Relaxed crystal structures

Y3CrC3 (Cmcm), relaxed in r2SCAN:
{"group": "Cmcm", "cell": {"a": 8.562, "b": 10.417, "c": 5.104}, "sites": [["Y", "4c", 0, 0.1098, 0.25], ["Y", "8g", 0.2106, 0.3816, 0.25], ["Cr", "4c", 0, 0.6972, 0.25], ["C", "4c", 0, 0.8738, 0.25], ["C", "8g", 0.195, 0.6253, 0.25]]}

Y3CrC3 (Cmcm), relaxed in PBEsol:
{"group": "Cmcm", "cell": {"a": 8.493, "b": 10.259, "c": 5.047}, "sites": [["Y", "4c", 0, 0.1099, 0.25], ["Y", "8g", 0.2112, 0.3811, 0.25], ["Cr", "4c", 0, 0.6961, 0.25], ["C", "4c", 0, 0.8741, 0.25], ["C", "8g", 0.1977, 0.6257, 0.25]]}
